Relaxed point defects in InGaO3 (R3m)

Each is one defect in a periodic cell, named by the atoms that it adds and removes. Nearby atoms may have rearranged, and its site needn't be the most stable one. Unless it was free, the lattice is the bulk crystal's, which may come from another functional.

One O vacancy (Ga16In16O47, charge +2), loosely relaxed in r2SCAN:
79
Lattice="6.6182 -3.821 -6.0688 0 7.642 -6.0688 6.6182 3.821 6.0688" pbc="T T T"
In 6.619 3.822 -12.094
Ga 4.973 2.872 -9.113
Ga 8.265 2.871 -9.113
O 6.619 3.821 -9.133
Ga 6.619 5.722 -9.113
O 6.619 -0.056 -7.174
O 3.261 5.761 -7.174
O 9.976 5.76 -7.174
O 5.055 2.919 -7.012
O 8.182 2.918 -7.013
O 6.619 5.626 -7.013
In 6.618 1.767 -6.082
In 3.306 1.909 -6.057
In 9.932 1.909 -6.057
In 4.838 4.849 -6.08
In 8.398 4.848 -6.081
In 6.619 7.648 -6.058
O 6.619 -1.902 -5.018
O 4.955 0.908 -5.031
O 8.282 0.909 -5.031
O 3.263 3.837 -5.031
O 9.974 3.838 -5.03
O 1.663 6.683 -5.017
O 4.929 6.719 -5.031
O 8.31 6.719 -5.031
O 11.576 6.683 -5.017
O 6.619 2.04 -3.285
O 5.077 4.712 -3.286
O 8.162 4.712 -3.284
Ga 4.963 0.965 -3.054
Ga 8.274 0.965 -3.054
O 3.32 1.917 -3.082
O 9.917 1.917 -3.081
Ga 3.317 3.816 -3.054
Ga 9.921 3.816 -3.054
Ga 4.973 6.684 -3.054
Ga 8.265 6.684 -3.054
O 6.619 7.63 -3.081
O 4.991 -0.958 -2.995
O 8.246 -0.957 -2.995
O 1.666 4.801 -2.994
O 11.571 4.802 -2.993
O 3.294 7.62 -2.995
O 9.944 7.62 -2.995
Ga 6.619 3.821 -2.723
O 1.641 0.947 -1.109
O 11.597 0.947 -1.108
O 5.006 1.002 -1.102
O 8.232 1.002 -1.102
O 3.37 3.835 -1.102
O 9.867 3.835 -1.102
O 4.983 6.628 -1.102
O 8.254 6.628 -1.102
O 6.618 9.57 -1.108
O 6.619 3.822 -0.918
In 3.289 0.022 -0.038
In 9.948 0.023 -0.038
In 1.664 2.837 -0.038
In 11.573 2.838 -0.038
In 4.992 8.605 -0.038
In 8.245 8.605 -0.038
In 4.942 2.854 0.127
In 8.296 2.853 0.128
In 6.619 5.757 0.129
O 3.261 1.883 1.059
O 6.619 1.882 1.067
O 9.977 1.882 1.058
O 4.939 4.792 1.068
O 8.299 4.792 1.067
O 6.619 7.7 1.058
O 4.952 2.859 2.935
O 8.285 2.859 2.933
O 6.619 5.746 2.933
Ga 3.297 1.904 3.014
Ga 6.618 1.908 3.02
Ga 9.94 1.904 3.014
Ga 4.961 4.778 3.02
Ga 8.276 4.778 3.02
Ga 6.618 7.656 3.014

One O vacancy (Ga16In16O47, charge +1, atomic moments summing to 0.6 μB), loosely relaxed in r2SCAN:
79
Lattice="6.6182 -3.821 -6.0688 0 7.642 -6.0688 6.6182 3.821 6.0688" pbc="T T T"
In 6.619 3.822 -12.095
O 6.619 3.821 -9.154
O 6.619 -0.002 -7.155
O 3.307 5.734 -7.155
O 9.93 5.734 -7.155
O 4.993 2.884 -7.103
O 8.244 2.884 -7.104
O 6.618 5.695 -7.102
In 6.619 1.878 -6.052
In 4.934 4.794 -6.05
In 8.303 4.794 -6.051
O 6.619 -1.9 -5.025
O 4.953 0.934 -5.022
O 8.284 0.935 -5.022
O 3.286 3.823 -5.023
O 9.952 3.824 -5.023
O 1.664 6.683 -5.025
O 4.952 6.708 -5.022
O 8.287 6.708 -5.023
O 11.574 6.683 -5.025
O 6.618 2.014 -3.219
O 5.052 4.725 -3.218
O 8.185 4.725 -3.218
Ga 6.619 -1.911 -3.055
Ga 4.96 0.966 -3.052
Ga 8.277 0.966 -3.052
O 3.312 1.912 -3.069
O 9.926 1.912 -3.068
Ga 3.317 3.812 -3.052
Ga 9.921 3.812 -3.052
Ga 1.655 6.687 -3.055
Ga 4.975 6.686 -3.052
Ga 8.262 6.686 -3.052
Ga 11.583 6.687 -3.055
O 6.619 7.64 -3.068
Ga 3.324 -1.919 -3.046
Ga 9.913 -1.918 -3.045
O 4.979 -0.949 -3.038
O 8.259 -0.949 -3.038
Ga 1.656 0.956 -3.038
Ga 0.001 3.838 -3.046
O 1.668 4.786 -3.039
O 11.57 4.786 -3.039
O 3.308 7.627 -3.039
O 9.93 7.627 -3.039
Ga 6.619 3.822 -2.763
O 1.649 0.953 -1.091
O 4.995 0.992 -1.096
O 8.242 0.992 -1.096
O 11.588 0.952 -1.091
O 3.357 3.83 -1.096
O 9.88 3.83 -1.096
O 4.979 6.643 -1.096
O 8.257 6.642 -1.096
O 6.619 9.56 -1.091
O 6.618 3.821 -0.941
In 3.306 0.003 -0.023
In 6.619 0.006 0
In 9.932 0.003 -0.023
In 1.656 2.863 -0.023
In 11.582 2.862 -0.023
In 3.314 5.729 0.001
In 9.923 5.729 0.001
In 4.969 8.601 -0.023
In 8.27 8.6 -0.023
In 4.946 2.856 0.1
In 8.292 2.855 0.1
In 6.619 5.754 0.1
O 3.276 1.892 1.054
O 6.619 1.893 1.073
O 9.962 1.892 1.054
O 4.949 4.786 1.073
O 8.288 4.786 1.073
O 6.619 7.682 1.053
Ga 6.619 1.91 3.031
O 4.952 2.859 2.97
O 8.285 2.859 2.969
Ga 4.963 4.777 3.031
O 6.618 5.746 2.97

One Ga vacancy (Ga15In16O48, charge -3), loosely relaxed in r2SCAN:
79
Lattice="6.6182 -3.821 -6.0688 0 7.642 -6.0688 6.6182 3.821 6.0688" pbc="T T T"
In 6.618 3.821 -12.062
Ga 6.62 0.001 -9.082
O 6.619 3.821 -9.149
Ga 3.311 5.732 -9.083
Ga 9.927 5.73 -9.081
Ga 4.959 2.863 -9.047
Ga 8.278 2.863 -9.044
Ga 6.619 5.736 -9.045
O 6.619 0.007 -7.1
O 4.95 2.858 -7.124
O 8.287 2.858 -7.122
O 3.314 5.728 -7.102
O 6.62 5.747 -7.123
O 9.921 5.727 -7.099
In 6.62 1.906 -5.84
In 4.961 4.779 -5.844
In 8.278 4.778 -5.832
O 6.616 3.82 -5.093
O 6.619 -1.901 -4.987
O 4.844 0.913 -5.048
O 8.395 0.913 -5.047
O 3.214 3.739 -5.048
O 10.027 3.735 -5.047
O 1.664 6.682 -4.987
O 11.574 6.681 -4.987
O 4.989 6.81 -5.047
O 8.249 6.815 -5.048
O 6.619 1.638 -3.287
O 4.731 4.91 -3.282
O 8.51 4.913 -3.295
O 4.944 -0.981 -3.067
O 8.294 -0.982 -3.067
Ga 4.965 0.95 -3.065
Ga 8.272 0.95 -3.064
Ga 3.306 3.825 -3.064
Ga 9.932 3.825 -3.064
O 1.623 4.771 -3.066
O 11.616 4.771 -3.067
Ga 4.959 6.687 -3.064
Ga 8.279 6.689 -3.065
O 3.298 7.672 -3.067
O 9.94 7.673 -3.068
O 3.298 1.904 -3.035
O 9.94 1.903 -3.033
O 6.619 7.655 -3.034
O 1.64 0.946 -1.061
O 11.598 0.946 -1.062
O 4.945 0.969 -1.104
O 8.292 0.97 -1.104
O 3.312 3.796 -1.104
O 9.923 3.799 -1.105
O 4.987 6.696 -1.104
O 8.252 6.694 -1.105
O 6.619 9.569 -1.062
O 6.619 3.82 -0.981
In 6.618 0.029 -0.073
In 3.335 5.716 -0.073
In 9.902 5.717 -0.071
In 3.31 0.013 0.017
In 9.929 0.014 0.014
In 1.667 2.859 0.017
In 4.998 2.884 -0.044
In 8.239 2.886 -0.043
In 11.57 2.859 0.014
In 6.619 5.691 -0.044
In 4.976 8.59 0.015
In 8.262 8.589 0.015
O 3.342 1.928 1.05
O 9.897 1.929 1.048
O 6.62 7.605 1.049
O 6.619 1.893 1.072
O 4.951 4.783 1.071
O 8.288 4.785 1.072
Ga 6.618 1.903 3.014
O 4.965 2.866 3.04
O 8.273 2.866 3.038
Ga 4.958 4.78 3.014
Ga 8.28 4.78 3.015
O 6.619 5.731 3.039

One Ga vacancy (Ga15In16O48, charge -2, atomic moments summing to 0.9 μB), loosely relaxed in r2SCAN:
79
Lattice="6.6182 -3.821 -6.0688 0 7.642 -6.0688 6.6182 3.821 6.0688" pbc="T T T"
In 6.62 3.821 -12.063
Ga 6.62 0.005 -9.087
O 6.619 3.82 -9.149
Ga 3.314 5.729 -9.088
Ga 9.924 5.728 -9.086
Ga 4.966 2.866 -9.049
Ga 8.271 2.866 -9.047
Ga 6.619 5.728 -9.049
O 6.619 0.002 -7.11
O 4.982 2.876 -7.096
O 8.255 2.877 -7.094
O 3.311 5.73 -7.111
O 6.62 5.709 -7.095
O 9.926 5.73 -7.109
In 6.619 1.869 -5.856
In 4.93 4.796 -5.862
In 8.309 4.796 -5.852
O 6.617 3.82 -5.084
O 6.619 -1.9 -4.99
O 4.852 0.903 -5.044
O 8.387 0.904 -5.044
O 10.03 3.748 -5.043
O 3.211 3.752 -5.044
O 1.664 6.682 -4.988
O 11.573 6.682 -4.99
O 4.976 6.806 -5.044
O 8.262 6.811 -5.044
O 6.618 1.702 -3.303
O 4.787 4.877 -3.302
O 8.453 4.879 -3.31
Ga 4.966 0.957 -3.063
Ga 8.271 0.957 -3.063
Ga 3.312 3.82 -3.063
Ga 9.926 3.819 -3.063
Ga 4.966 6.684 -3.063
Ga 8.272 6.685 -3.063
O 4.958 -0.978 -3.048
O 8.281 -0.978 -3.05
O 3.295 1.902 -3.041
O 9.942 1.901 -3.039
O 1.634 4.78 -3.048
O 11.605 4.78 -3.049
O 3.295 7.658 -3.049
O 6.619 7.659 -3.042
O 9.943 7.659 -3.049
O 1.64 0.947 -1.064
O 11.598 0.946 -1.064
O 4.96 0.968 -1.104
O 8.276 0.969 -1.105
O 3.32 3.811 -1.106
O 9.916 3.813 -1.106
O 4.979 6.684 -1.105
O 8.26 6.683 -1.105
O 6.619 9.57 -1.065
O 6.619 3.823 -0.997
In 6.619 0.024 -0.053
In 3.331 5.719 -0.054
In 9.907 5.719 -0.052
In 3.308 0.015 0.007
In 9.929 0.015 0.005
In 1.668 2.856 0.007
In 4.984 2.877 -0.037
In 8.252 2.878 -0.036
In 11.57 2.857 0.005
In 6.619 5.708 -0.033
In 4.978 8.592 0.007
In 8.259 8.592 0.007
O 3.33 1.921 1.053
O 6.618 1.912 1.06
O 9.909 1.922 1.051
O 4.963 4.775 1.061
O 8.274 4.776 1.062
O 6.62 7.621 1.052
Ga 6.619 1.908 3.02
O 4.962 2.864 3.029
O 8.275 2.864 3.027
Ga 4.961 4.777 3.019
Ga 8.276 4.778 3.02
O 6.619 5.734 3.027

One In vacancy (Ga16In15O48, charge -3), loosely relaxed in r2SCAN:
79
Lattice="6.6182 -3.821 -6.0688 0 7.642 -6.0688 6.6182 3.821 6.0688" pbc="T T T"
O 6.62 3.82 -9.053
O 6.62 -0.006 -7.157
O 3.307 5.732 -7.157
O 9.933 5.732 -7.156
O 4.952 2.857 -7.143
O 8.288 2.857 -7.143
O 6.62 5.746 -7.144
In 5.01 -1.042 -6.061
In 6.619 1.889 -6.082
In 4.948 4.785 -6.082
In 8.291 4.785 -6.082
In 1.606 4.856 -6.06
In 3.215 7.643 -6.062
In 10.025 7.644 -6.06
In 3.309 1.908 -6.038
In 9.932 1.908 -6.035
In 6.62 7.643 -6.037
O 4.973 0.929 -5.035
O 8.266 0.93 -5.035
O 3.295 3.838 -5.034
O 6.62 3.82 -5.032
O 9.945 3.839 -5.034
O 4.941 6.69 -5.034
O 8.299 6.69 -5.035
O 6.62 -1.746 -4.935
O 1.799 6.603 -4.935
O 11.442 6.603 -4.934
O 3.355 1.934 -3.172
O 9.885 1.934 -3.174
O 6.619 7.589 -3.174
Ga 6.62 -1.912 -3.077
O 6.619 1.913 -3.089
Ga 6.619 3.82 -3.052
O 4.969 4.772 -3.088
O 8.27 4.772 -3.088
Ga 1.656 6.685 -3.076
Ga 11.583 6.685 -3.076
O 4.939 -0.946 -3.012
O 8.3 -0.945 -3.011
Ga 4.968 0.947 -3.048
Ga 8.272 0.947 -3.048
Ga 1.668 0.959 -3.003
Ga 11.572 0.959 -3.003
Ga 3.306 3.826 -3.048
Ga 9.933 3.825 -3.047
O 1.653 4.747 -3.012
O 11.586 4.747 -3.011
Ga 4.958 6.686 -3.047
Ga 8.281 6.685 -3.049
O 3.333 7.657 -3.011
O 9.906 7.657 -3.012
Ga 6.62 9.536 -3.003
O 1.825 1.05 -1.156
O 11.414 1.051 -1.156
O 6.62 9.352 -1.157
O 4.974 0.972 -1.079
O 8.266 0.972 -1.079
O 3.331 3.817 -1.078
O 6.62 3.82 -1.085
O 9.908 3.817 -1.079
O 4.978 6.669 -1.077
O 8.262 6.669 -1.079
In 1.61 2.779 0.007
In 4.955 2.857 0.029
In 8.286 2.857 0.029
In 6.62 5.743 0.03
In 5.017 8.677 0.009
O 3.319 1.913 1.081
O 6.62 1.915 1.063
O 9.921 1.913 1.081
O 4.972 4.771 1.063
O 8.269 4.771 1.062
O 6.62 7.631 1.082
Ga 3.327 1.919 3.04
Ga 9.912 1.917 3.039
O 4.973 2.868 2.977
O 8.267 2.867 2.976
O 6.62 5.721 2.977
Ga 6.62 7.621 3.039

One In vacancy (Ga16In15O48, charge -2, atomic moments summing to 0.9 μB), loosely relaxed in r2SCAN:
79
Lattice="6.6182 -3.821 -6.0688 0 7.642 -6.0688 6.6182 3.821 6.0688" pbc="T T T"
O 6.62 3.822 -9.065
O 6.62 -0.002 -7.156
O 3.308 5.731 -7.154
O 9.933 5.731 -7.154
O 4.955 2.858 -7.142
O 8.285 2.858 -7.143
O 6.62 5.743 -7.145
In 6.62 1.895 -6.073
In 1.614 4.841 -6.062
In 4.953 4.78 -6.075
In 8.287 4.78 -6.076
In 3.244 7.638 -6.051
In 9.998 7.64 -6.055
In 5.006 -1.02 -6.048
In 8.234 -1.018 -6.046
In 3.31 1.909 -6.047
In 9.93 1.91 -6.046
In 6.621 7.638 -6.039
O 4.968 0.941 -5.023
O 8.271 0.942 -5.023
O 3.295 3.832 -5.025
O 6.62 3.82 -5.025
O 9.946 3.834 -5.026
O 11.464 6.618 -4.95
O 4.947 6.684 -5.027
O 8.296 6.685 -5.028
O 6.62 -1.764 -4.947
O 1.778 6.617 -4.95
O 6.62 7.597 -3.157
Ga 6.62 -1.915 -3.071
O 3.337 1.924 -3.141
O 6.619 1.91 -3.079
O 9.9 1.926 -3.146
O 4.966 4.77 -3.081
O 8.273 4.771 -3.081
Ga 1.65 6.692 -3.067
Ga 11.591 6.692 -3.066
O 4.946 -0.95 -3.022
O 8.295 -0.95 -3.022
Ga 4.969 0.945 -3.041
Ga 8.27 0.945 -3.041
Ga 3.304 3.827 -3.042
Ga 6.62 3.818 -3.048
Ga 9.935 3.828 -3.043
O 1.653 4.76 -3.024
O 11.587 4.761 -3.025
Ga 4.958 6.683 -3.044
Ga 8.282 6.683 -3.045
O 3.326 7.651 -3.026
O 9.915 7.65 -3.026
Ga 6.619 9.54 -3.021
O 1.825 1.049 -1.161
O 11.408 1.054 -1.163
O 6.62 9.36 -1.158
O 4.968 0.965 -1.075
O 8.27 0.966 -1.076
O 3.319 3.814 -1.076
O 6.62 3.818 -1.084
O 9.919 3.814 -1.077
O 4.974 6.673 -1.079
O 8.266 6.674 -1.08
In 4.956 2.859 0.023
In 8.284 2.859 0.023
In 6.62 5.742 0.018
In 5.008 8.661 0.007
O 3.317 1.912 1.075
O 6.62 1.913 1.058
O 9.923 1.912 1.075
O 4.971 4.773 1.053
O 8.269 4.773 1.053
O 6.62 7.631 1.077
Ga 3.322 1.915 3.037
Ga 9.918 1.914 3.037
O 4.971 2.866 2.982
O 8.269 2.864 2.982
Ga 4.964 4.773 3.035
Ga 8.271 4.771 3.034
O 6.619 5.724 2.987
Ga 6.62 7.63 3.036

One interstitial O atom (Ga16In16O49, charge -2), loosely relaxed in r2SCAN:
81
Lattice="6.6182 -3.821 -6.0688 0 7.642 -6.0688 6.6182 3.821 6.0688" pbc="T T T"
In 6.587 3.803 -11.998
O 6.382 3.689 -9.321
Ga 8.276 2.981 -9.1
Ga 6.72 5.674 -9.1
Ga 9.826 5.673 -9.1
O 8.273 4.773 -8.575
O 8.272 2.715 -7.162
O 6.49 5.805 -7.162
O 10.056 5.805 -7.162
O 6.623 -0.013 -7.137
O 4.92 2.84 -7.142
O 3.3 5.742 -7.136
In 8.272 4.775 -6.347
In 6.613 1.921 -6.079
In 4.971 4.765 -6.081
In 4.968 -0.956 -6.048
In 3.3 1.904 -6.033
In 1.656 4.78 -6.048
In 8.276 -0.921 -5.944
In 3.342 7.626 -5.939
O 6.663 3.846 -5.064
O 9.886 3.845 -5.066
O 8.273 6.637 -5.067
O 6.612 -1.9 -5.009
O 4.969 0.961 -5.011
O 8.276 1.076 -5.048
O 3.318 3.821 -5.012
O 5.073 6.626 -5.049
O 11.47 6.62 -5.049
O 1.659 6.675 -5.007
O 8.271 -0.683 -3.232
O 3.547 7.503 -3.239
O 4.974 -0.961 -3.104
Ga 8.275 1.092 -3.062
O 3.307 1.908 -3.07
O 6.583 1.952 -3.07
O 9.967 1.953 -3.065
Ga 6.631 3.827 -3.075
Ga 9.919 3.828 -3.075
O 4.983 4.723 -3.07
O 11.567 4.724 -3.066
O 1.657 4.787 -3.104
Ga 5.086 6.618 -3.063
Ga 11.466 6.619 -3.061
Ga 8.275 6.675 -3.076
O 6.676 7.654 -3.064
O 9.875 7.654 -3.067
Ga 3.33 -1.895 -3.026
Ga 4.962 0.931 -3.026
Ga 1.655 0.954 -2.962
Ga 0.024 3.831 -3.026
Ga 3.289 3.83 -3.027
O 8.275 4.777 -3.03
O 4.952 0.961 -1.069
O 8.272 1.013 -1.073
O 11.598 0.959 -1.065
O 3.31 3.807 -1.07
O 6.622 3.823 -1.066
O 9.924 3.824 -1.067
O 5.013 6.657 -1.073
O 8.275 6.681 -1.066
O 6.631 9.564 -1.065
O 1.654 0.954 -1.021
In 6.631 0.001 -0.016
In 9.915 0.002 -0.014
In 4.96 2.862 0.026
In 8.275 2.88 0.039
In 3.317 5.74 -0.014
In 6.632 5.724 0.039
In 4.96 8.584 -0.015
O 3.317 1.915 1.062
O 6.624 1.904 1.058
O 9.926 1.905 1.057
O 4.963 4.782 1.058
O 8.275 4.777 1.084
O 6.614 7.642 1.057
Ga 6.6 1.925 3.045
O 4.955 2.859 2.964
O 8.274 2.868 2.999
Ga 4.968 4.751 3.045
O 6.622 5.73 3

One interstitial O atom (Ga16In16O49, charge -1, atomic moments summing to 0.9 μB), loosely relaxed in r2SCAN:
81
Lattice="6.6182 -3.821 -6.0688 0 7.642 -6.0688 6.6182 3.821 6.0688" pbc="T T T"
In 6.598 3.814 -12.053
O 6.411 3.74 -9.301
Ga 8.26 2.888 -9.116
O 8.294 4.677 -8.562
O 8.273 2.691 -7.153
O 6.535 5.782 -7.165
O 10.025 5.792 -7.163
O 6.612 -0.01 -7.15
O 4.935 2.849 -7.141
O 3.309 5.74 -7.14
In 8.281 4.754 -6.275
In 6.611 1.908 -6.058
In 1.657 4.775 -6.054
In 4.969 4.77 -6.066
In 11.581 4.773 -6.065
In 4.967 -0.956 -6.048
In 8.272 -0.925 -6.012
In 3.303 1.905 -6.037
In 3.324 7.637 -5.989
O 6.657 3.842 -5.058
O 9.894 3.84 -5.057
O 8.272 6.639 -5.058
O 6.633 -1.897 -5.018
O 4.966 0.957 -5.01
O 8.274 1.03 -5.033
O 3.32 3.82 -5.016
O 11.511 6.649 -5.032
O 1.654 6.676 -5.009
O 5.03 6.653 -5.03
O 8.269 -0.724 -3.16
O 3.51 7.562 -3.247
Ga 6.709 -1.92 -3.053
O 4.984 -0.959 -3.096
O 3.312 1.903 -3.07
O 6.59 1.949 -3.074
O 9.956 1.948 -3.072
Ga 6.629 3.83 -3.065
Ga 9.919 3.83 -3.064
O 4.983 4.745 -3.08
O 11.565 4.745 -3.078
O 1.655 4.756 -3.113
Ga 8.274 6.676 -3.068
O 6.665 7.651 -3.071
O 9.882 7.652 -3.072
Ga 3.331 -1.896 -3.03
Ga 9.844 -1.9 -3.05
Ga 4.966 0.938 -3.028
Ga 1.656 0.952 -2.993
Ga 8.273 1.075 -3.049
Ga 0.005 3.818 -3.036
Ga 3.305 3.818 -3.036
O 8.274 4.778 -3.035
Ga 5.07 6.638 -3.03
Ga 11.477 6.638 -3.034
O 4.957 0.957 -1.068
O 8.273 1.012 -1.065
O 11.59 0.959 -1.068
O 3.318 3.809 -1.082
O 6.621 3.827 -1.071
O 9.926 3.827 -1.07
O 4.991 6.672 -1.073
O 8.273 6.682 -1.071
O 6.625 9.561 -1.072
O 1.653 0.951 -1.046
In 6.634 0.005 0
In 9.916 0.006 0.003
In 4.966 2.865 0.022
In 8.274 2.882 0.036
In 3.318 5.728 0.01
In 6.628 5.727 0.032
O 3.298 1.927 1.051
O 6.62 1.909 1.061
O 9.931 1.911 1.061
O 4.964 4.78 1.058
O 8.274 4.779 1.078
O 6.61 7.641 1.052
Ga 6.603 1.925 3.04
O 4.953 2.868 2.969
O 8.276 2.866 3.001
Ga 4.966 4.764 3.041
O 6.62 5.726 2.997

One interstitial Ga atom (Ga17In16O48, charge +3), relaxed in r2SCAN:
81
Lattice="6.6182 -3.821 -6.0688 0 7.642 -6.0688 6.6182 3.821 6.0688" pbc="T T T"
In 6.809 3.934 -11.743
O 6.616 3.821 -9.31
Ga 4.965 2.867 -9.042
Ga 11.582 6.688 -7.303
O 6.582 0.028 -7.155
O 4.965 2.868 -7.162
O 8.231 2.887 -7.155
O 3.314 5.687 -7.156
O 6.615 5.687 -7.155
O 9.99 5.775 -7.152
In 4.965 -0.919 -6.065
In 1.687 4.761 -6.065
In 8.242 4.759 -6.062
In 3.313 1.913 -6.007
In 6.618 1.913 -6.009
In 4.965 4.777 -6.009
In 11.583 4.559 -5.673
In 9.736 7.75 -5.672
O 11.584 6.689 -5.172
O 6.614 -1.77 -4.982
O 8.296 0.945 -5.018
O 4.967 0.973 -5.006
O 3.325 3.816 -5.007
O 6.604 3.814 -5.007
O 9.807 3.757 -4.982
O 1.772 6.616 -4.983
O 8.154 6.614 -4.981
O 4.964 6.714 -5.018
O 11.584 4.782 -3.243
O 9.932 7.641 -3.242
Ga 4.965 0.974 -3.059
O 3.288 1.899 -3.066
O 6.642 1.898 -3.063
Ga 3.326 3.814 -3.059
Ga 6.604 3.813 -3.059
O 4.965 4.804 -3.063
Ga 3.33 -1.867 -3.004
Ga 6.599 -1.866 -3.002
O 8.269 -0.958 -3.032
O 4.965 -0.932 -3.03
Ga 8.287 0.95 -3.031
O 9.931 1.918 -3.026
Ga 0.049 3.819 -3.003
Ga 9.882 3.819 -3.002
O 1.675 4.768 -3.03
O 8.256 4.766 -3.031
Ga 1.682 6.65 -3.003
Ga 8.247 6.649 -3.001
Ga 4.965 6.703 -3.03
O 3.303 7.643 -3.028
O 6.626 7.641 -3.027
O 11.589 0.882 -1.089
O 4.964 0.968 -1.105
O 3.32 3.816 -1.105
O 6.61 3.817 -1.105
O 9.968 3.85 -1.086
O 8.317 6.708 -1.085
O 6.553 9.59 -1.088
O 1.631 0.943 -1.03
O 8.298 0.942 -1.028
O 4.965 6.716 -1.028
In 3.346 -0.008 -0.054
In 6.583 -0.009 -0.053
In 1.666 2.904 -0.052
In 8.265 2.903 -0.053
In 3.284 5.707 -0.054
In 6.646 5.706 -0.051
In 4.965 2.868 -0.047
O 3.306 1.909 1.008
O 6.623 1.909 1.01
O 4.964 4.782 1.01
O 9.935 2.048 1.085
O 8.254 4.764 1.05
O 6.743 7.581 1.086
Ga 3.21 1.855 2.892
Ga 6.718 1.854 2.894
Ga 4.966 4.892 2.894
O 4.963 2.866 2.967
O 8.278 2.862 3.038
Ga 8.261 4.77 3.038
O 6.619 5.74 3.034

One interstitial Ga atom (Ga17In16O48, charge +1), loosely relaxed in r2SCAN:
81
Lattice="6.6182 -3.821 -6.0688 0 7.642 -6.0688 6.6182 3.821 6.0688" pbc="T T T"
Ga 4.986 2.878 -9.093
O 6.725 3.879 -9.116
Ga 8.289 4.765 -7.763
O 6.611 0.01 -7.183
O 8.274 2.924 -7.161
O 3.319 5.716 -7.182
O 6.689 5.689 -7.156
O 9.875 5.697 -7.159
O 4.995 2.879 -7.145
In 6.617 1.899 -6.064
In 4.955 4.779 -6.065
In 3.327 1.916 -6.012
In 8.267 4.783 -5.224
O 6.616 -1.91 -5.132
O 1.656 6.682 -5.136
O 4.985 0.933 -5.027
O 8.274 0.915 -5.012
O 3.304 3.847 -5.028
O 4.929 6.708 -5.011
O 11.617 6.707 -5.012
O 6.511 3.759 -4.923
O 10.031 3.762 -4.926
O 8.275 6.818 -4.922
Ga 6.503 -1.844 -3.27
Ga 1.652 6.543 -3.277
O 4.928 -0.933 -3.065
Ga 4.966 0.971 -3.069
O 3.318 1.914 -3.112
Ga 3.326 3.811 -3.068
O 1.655 4.727 -3.07
O 8.272 4.779 -3.086
O 8.278 -1.077 -3.049
Ga 8.274 0.93 -3.024
O 6.631 1.888 -3.041
O 9.917 1.89 -3.044
O 4.95 4.799 -3.041
O 11.595 4.797 -3.046
Ga 4.942 6.701 -3.023
O 6.593 7.644 -3.04
O 9.954 7.643 -3.042
O 3.193 7.711 -3.04
Ga 6.553 3.783 -2.94
Ga 9.991 3.785 -2.941
Ga 8.273 6.763 -2.937
O 8.276 0.915 -1.077
O 1.656 0.954 -1.142
O 4.98 0.953 -1.114
O 11.569 0.956 -1.115
O 3.317 3.829 -1.114
O 6.646 3.833 -1.051
O 9.903 3.834 -1.051
O 4.932 6.704 -1.074
O 6.613 9.538 -1.114
O 8.276 6.653 -1.048
In 3.322 -0.008 -0.112
In 1.655 2.876 -0.108
In 4.983 2.875 -0.055
In 11.567 2.873 -0.053
In 8.274 8.577 -0.055
In 6.61 0.006 0.004
In 9.941 0.007 0.005
In 3.311 5.719 0.004
In 4.977 8.603 0.006
In 8.275 2.848 0.052
In 6.605 5.738 0.053
O 3.317 1.912 0.933
O 6.595 1.904 1.039
O 9.955 1.905 1.041
O 4.945 4.757 1.039
O 8.274 4.774 1.048
O 6.627 7.666 1.041
Ga 3.436 1.987 2.792
Ga 6.637 1.902 3.001
Ga 9.916 1.902 3
O 5.011 2.894 2.998
O 8.276 2.858 2.961
Ga 4.966 4.796 3
Ga 8.274 4.775 2.986
O 6.614 5.737 2.957
Ga 6.603 7.633 3
In 6.606 3.813 5.958

One interstitial Ga atom (Ga17In16O48, charge +2, atomic moments summing to 0.8 μB), loosely relaxed in r2SCAN:
81
Lattice="6.6182 -3.821 -6.0688 0 7.642 -6.0688 6.6182 3.821 6.0688" pbc="T T T"
Ga 4.985 2.877 -9.083
O 6.765 3.907 -9.11
Ga 8.274 4.77 -7.777
O 6.615 0.027 -7.188
O 3.334 5.713 -7.186
O 5.011 2.889 -7.142
O 8.275 2.987 -7.09
O 6.738 5.663 -7.075
O 9.81 5.662 -7.074
In 3.331 1.919 -6.012
In 6.626 1.901 -6.047
In 9.923 1.902 -6.048
In 4.962 4.784 -6.047
In 11.585 4.784 -6.046
In 6.61 7.642 -6.048
In 9.939 7.64 -6.046
O 6.618 -1.91 -5.172
In 8.275 4.785 -5.236
O 1.656 6.684 -5.167
O 4.982 0.929 -5.028
O 8.275 0.9 -5
O 3.3 3.846 -5.028
O 4.918 6.715 -4.999
O 11.632 6.715 -4.999
O 6.522 3.762 -4.91
O 10.027 3.761 -4.91
O 8.273 6.814 -4.905
Ga 6.513 -1.846 -3.338
Ga 1.657 6.559 -3.331
O 4.957 -0.95 -3.06
Ga 4.968 0.966 -3.07
O 3.322 1.916 -3.099
Ga 3.323 3.816 -3.071
O 1.656 4.761 -3.066
O 8.274 4.78 -3.081
O 8.275 -1.117 -3.044
Ga 8.274 0.932 -3.016
O 6.632 1.884 -3.045
O 9.916 1.885 -3.043
O 4.95 4.799 -3.046
O 11.598 4.8 -3.047
Ga 4.946 6.698 -3.015
O 6.59 7.645 -3.039
O 9.959 7.644 -3.042
O 3.169 7.727 -3.041
Ga 6.555 3.782 -2.941
Ga 9.993 3.783 -2.94
Ga 8.275 6.766 -2.934
O 1.657 0.953 -1.152
O 4.991 0.943 -1.118
O 8.275 0.902 -1.074
O 11.555 0.942 -1.118
O 3.314 3.847 -1.119
O 6.647 3.834 -1.055
O 9.901 3.835 -1.054
O 4.92 6.71 -1.073
O 6.595 9.533 -1.117
O 8.275 6.654 -1.049
In 3.327 -0.011 -0.138
In 1.655 2.884 -0.141
In 4.982 2.875 -0.073
In 11.568 2.874 -0.075
In 8.275 8.579 -0.071
In 8.273 2.843 0.055
In 6.6 5.739 0.055
O 3.312 1.911 0.897
O 6.59 1.909 1.041
O 9.959 1.909 1.04
O 4.948 4.751 1.041
O 8.274 4.775 1.046
O 6.631 7.666 1.04
Ga 3.419 1.974 2.731
Ga 6.628 1.902 2.999
Ga 9.921 1.902 2.999
O 4.975 2.872 3.007
O 8.274 2.852 2.97
Ga 4.962 4.787 2.998
Ga 8.274 4.775 2.98
O 6.609 5.737 2.97
Ga 6.607 7.638 2.997
In 6.604 3.811 5.93
